Relaxed structures from a DFT study of these cases:
- a parallel bilayer of H-MoTe2 in AbA BcB stacking; under a vertical pressure of 1 GPa, sites lettered from the bottom, anions in capitals
- a parallel bilayer of H-MoTe2 midway between AbA BcB and AbA CaC stacking; under a vertical pressure of 1 GPa, sites lettered from the bottom, anions in capitals
- a parallel bilayer of H-MoTe2 in AbA AbA stacking; under a vertical pressure of 1 GPa, sites lettered from the bottom, anions in capitals
- a parallel bilayer of H-MoTe2 sliding from AbA BcB to AbA CaC stacking; under a vertical pressure of 1 GPa, sites lettered from the bottom, anions in capitals
- a parallel bilayer of H-MoTe2 with its upper layer shifted 1/6 of the cell's long diagonal from AbA AbA stacking; under a vertical pressure of 1 GPa, sites lettered from the bottom, anions in capitals
- a parallel bilayer of H-MoTe2 with its upper layer shifted 5/12 of the cell's long diagonal from AbA AbA stacking; under a vertical pressure of 1 GPa, sites lettered from the bottom, anions in capitals

They can include metastable forms, forms that only their symmetry keeps from distorting, and reference structures, such as a clean host or a free molecule. Many lattices were held, and may come from another functional.

A free-standing sheet (2 Mo and 4 Te atoms), relaxed in r2SCAN+rVV10 under a vertical pressure of 1 GPa:
6
Lattice="3.0624 -1.7681 0 3.0624 1.7681 0 0 0 25" pbc="T T F"
Te 0 0 6.873
Mo 2.042 0 8.665
Te 0 0 10.461
Te 0 0 14.539
Mo 2.042 0 16.335
Te 0 0 18.127

A free-standing sheet (2 Mo and 4 Te atoms), relaxed in r2SCAN+rVV10 with the layers' lateral shift held under a vertical pressure of 1 GPa:
6
Lattice="3.0624 -1.7681 0 3.0624 1.7681 0 0 0 25" pbc="T T F"
Te 0.006 0 7.01
Mo 2.042 0 8.802
Te 6.119 0 10.598
Te 1.027 0 14.402
Mo 3.062 0 16.198
Te 1.015 0 17.99

A free-standing sheet (2 Mo and 4 Te atoms), relaxed in r2SCAN+rVV10 under a vertical pressure of 1 GPa:
6
Lattice="3.0624 -1.7681 0 3.0624 1.7681 0 0 0 25" pbc="T T F"
Te 0 0 7.205
Mo 2.042 0 8.997
Te 0 0 10.793
Te 2.042 0 14.208
Mo 4.083 0 16.001
Te 2.042 0 17.795

A free-standing sheet (2 Mo and 4 Te atoms), relaxed in r2SCAN+rVV10 with the layers' lateral shift held under a vertical pressure of 1 GPa:
6
Lattice="3.0624 -1.7681 0 3.0624 1.7681 0 0 0 25" pbc="T T F"
Te 6.122 0 7.17
Mo 2.042 0 8.962
Te 0.003 0 10.758
Te 2.55 0 14.243
Mo 4.594 0 16.037
Te 2.554 0 17.83

A free-standing sheet (2 Mo and 4 Te atoms), relaxed in r2SCAN+rVV10 with the layers' lateral shift held under a vertical pressure of 1 GPa:
6
Lattice="3.0624 -1.7681 0 3.0624 1.7681 0 0 0 25" pbc="T T F"
Te 0 0 7.141
Mo 2.042 0 8.934
Te 0 0 10.729
Te 3.063 0 14.271
Mo 5.104 0 16.066
Te 3.062 0 17.859

A free-standing sheet (2 Mo and 4 Te atoms), relaxed in rev-vdW-DF2 under a vertical pressure of 1 GPa:
6
Lattice="3.0509 -1.7614 0 3.0509 1.7614 0 0 0 25" pbc="T T F"
Te 0 0 6.877
Mo 2.034 0 8.687
Te 0 0 10.501
Te 0 0 14.499
Mo 2.034 0 16.313
Te 0 0 18.123

A free-standing sheet (2 Mo and 4 Te atoms), relaxed in rev-vdW-DF2 with the layers' lateral shift held under a vertical pressure of 1 GPa:
6
Lattice="3.0509 -1.7614 0 3.0509 1.7614 0 0 0 25" pbc="T T F"
Te 0.006 0 7.015
Mo 2.034 0 8.825
Te 6.095 0 10.64
Te 1.023 0 14.361
Mo 3.05 0 16.175
Te 1.011 0 17.985

A free-standing sheet (2 Mo and 4 Te atoms), relaxed in rev-vdW-DF2 under a vertical pressure of 1 GPa:
6
Lattice="3.0509 -1.7614 0 3.0509 1.7614 0 0 0 25" pbc="T T F"
Te 0 0 7.227
Mo 2.034 0 9.036
Te 0 0 10.851
Te 2.034 0 14.15
Mo 4.068 0 15.962
Te 2.034 0 17.774

A free-standing sheet (2 Mo and 4 Te atoms), relaxed in rev-vdW-DF2 with the layers' lateral shift held under a vertical pressure of 1 GPa:
6
Lattice="3.0509 -1.7614 0 3.0509 1.7614 0 0 0 25" pbc="T T F"
Te 6.098 0 7.187
Mo 2.034 0 8.997
Te 0.003 0 10.812
Te 2.54 0 14.189
Mo 4.577 0 16.002
Te 2.545 0 17.813

A free-standing sheet (2 Mo and 4 Te atoms), relaxed in rev-vdW-DF2 with the layers' lateral shift held under a vertical pressure of 1 GPa:
6
Lattice="3.0509 -1.7614 0 3.0509 1.7614 0 0 0 25" pbc="T T F"
Te 6.101 0 7.155
Mo 2.034 0 8.965
Te 0 0 10.779
Te 3.051 0 14.221
Mo 5.085 0 16.035
Te 3.05 0 17.845

A free-standing sheet (2 Mo and 4 Te atoms), relaxed in optB86b-vdW under a vertical pressure of 1 GPa:
6
Lattice="3.047 -1.7592 0 3.047 1.7592 0 0 0 25" pbc="T T F"
Te 0 0 6.874
Mo 2.031 0 8.685
Te 0 0 10.501
Te 0 0 14.499
Mo 2.031 0 16.315
Te 0 0 18.126

A free-standing sheet (2 Mo and 4 Te atoms), relaxed in optB86b-vdW with the layers' lateral shift held under a vertical pressure of 1 GPa:
6
Lattice="3.047 -1.7592 0 3.047 1.7592 0 0 0 25" pbc="T T F"
Te 0.006 0 7.011
Mo 2.032 0 8.822
Te 6.087 0 10.638
Te 1.022 0 14.363
Mo 3.047 0 16.178
Te 1.01 0 17.989

A free-standing sheet (2 Mo and 4 Te atoms), relaxed in optB86b-vdW under a vertical pressure of 1 GPa:
6
Lattice="3.047 -1.7592 0 3.047 1.7592 0 0 0 25" pbc="T T F"
Te 0 0 7.223
Mo 2.031 0 9.033
Te 0 0 10.849
Te 2.031 0 14.152
Mo 4.063 0 15.965
Te 2.031 0 17.777

A free-standing sheet (2 Mo and 4 Te atoms), relaxed in optB86b-vdW with the layers' lateral shift held under a vertical pressure of 1 GPa:
6
Lattice="3.047 -1.7592 0 3.047 1.7592 0 0 0 25" pbc="T T F"
Te 6.091 0 7.184
Mo 2.031 0 8.994
Te 0.003 0 10.809
Te 2.536 0 14.192
Mo 4.571 0 16.005
Te 2.542 0 17.817

A free-standing sheet (2 Mo and 4 Te atoms), relaxed in optB86b-vdW with the layers' lateral shift held under a vertical pressure of 1 GPa:
6
Lattice="3.047 -1.7592 0 3.047 1.7592 0 0 0 25" pbc="T T F"
Te 6.093 0 7.151
Mo 2.032 0 8.962
Te 0 0 10.777
Te 3.048 0 14.223
Mo 5.079 0 16.038
Te 3.046 0 17.849

A free-standing sheet (2 Mo and 4 Te atoms), relaxed in LDA under a vertical pressure of 1 GPa:
6
Lattice="3.0005 -1.7324 0 3.0005 1.7324 0 0 0 25" pbc="T T F"
Te 0 0 6.909
Mo 2 0 8.705
Te 0 0 10.504
Te 0 0 14.496
Mo 2 0 16.295
Te 0 0 18.091

A free-standing sheet (2 Mo and 4 Te atoms), relaxed in LDA with the layers' lateral shift held under a vertical pressure of 1 GPa:
6
Lattice="3.0005 -1.7324 0 3.0005 1.7324 0 0 0 25" pbc="T T F"
Te 0.006 0 7.061
Mo 2.001 0 8.857
Te 5.995 0 10.657
Te 1.006 0 14.344
Mo 3 0 16.143
Te 0.995 0 17.939

A free-standing sheet (2 Mo and 4 Te atoms), relaxed in LDA under a vertical pressure of 1 GPa:
6
Lattice="3.0005 -1.7324 0 3.0005 1.7324 0 0 0 25" pbc="T T F"
Te 0 0 7.305
Mo 2 0 9.099
Te 0 0 10.901
Te 2 0 14.101
Mo 4.001 0 15.898
Te 2 0 17.695

A free-standing sheet (2 Mo and 4 Te atoms), relaxed in LDA with the layers' lateral shift held under a vertical pressure of 1 GPa:
6
Lattice="3.0005 -1.7324 0 3.0005 1.7324 0 0 0 25" pbc="T T F"
Te 5.997 0 7.258
Mo 2 0 9.053
Te 0.004 0 10.854
Te 2.498 0 14.147
Mo 4.501 0 15.946
Te 2.503 0 17.742

A free-standing sheet (2 Mo and 4 Te atoms), relaxed in LDA with the layers' lateral shift held under a vertical pressure of 1 GPa:
6
Lattice="3.0005 -1.7324 0 3.0005 1.7324 0 0 0 25" pbc="T T F"
Te 6 0 7.221
Mo 2 0 9.017
Te 0.001 0 10.816
Te 3.001 0 14.184
Mo 5.001 0 15.983
Te 3 0 17.779

A free-standing sheet (2 Mo and 4 Te atoms), relaxed in r2SCAN+rVV10 with the layers' lateral shift held under a vertical pressure of 1 GPa:
6
Lattice="3.0624 -1.7681 0 3.0624 1.7681 0 0 0 25" pbc="T T F"
Te 3.062 1.762 7.085
Mo 2.042 -0.001 8.878
Te 3.063 -1.761 10.673
Te 3.063 0.435 14.327
Mo 5.104 0.443 16.122
Te 3.062 0.448 17.915
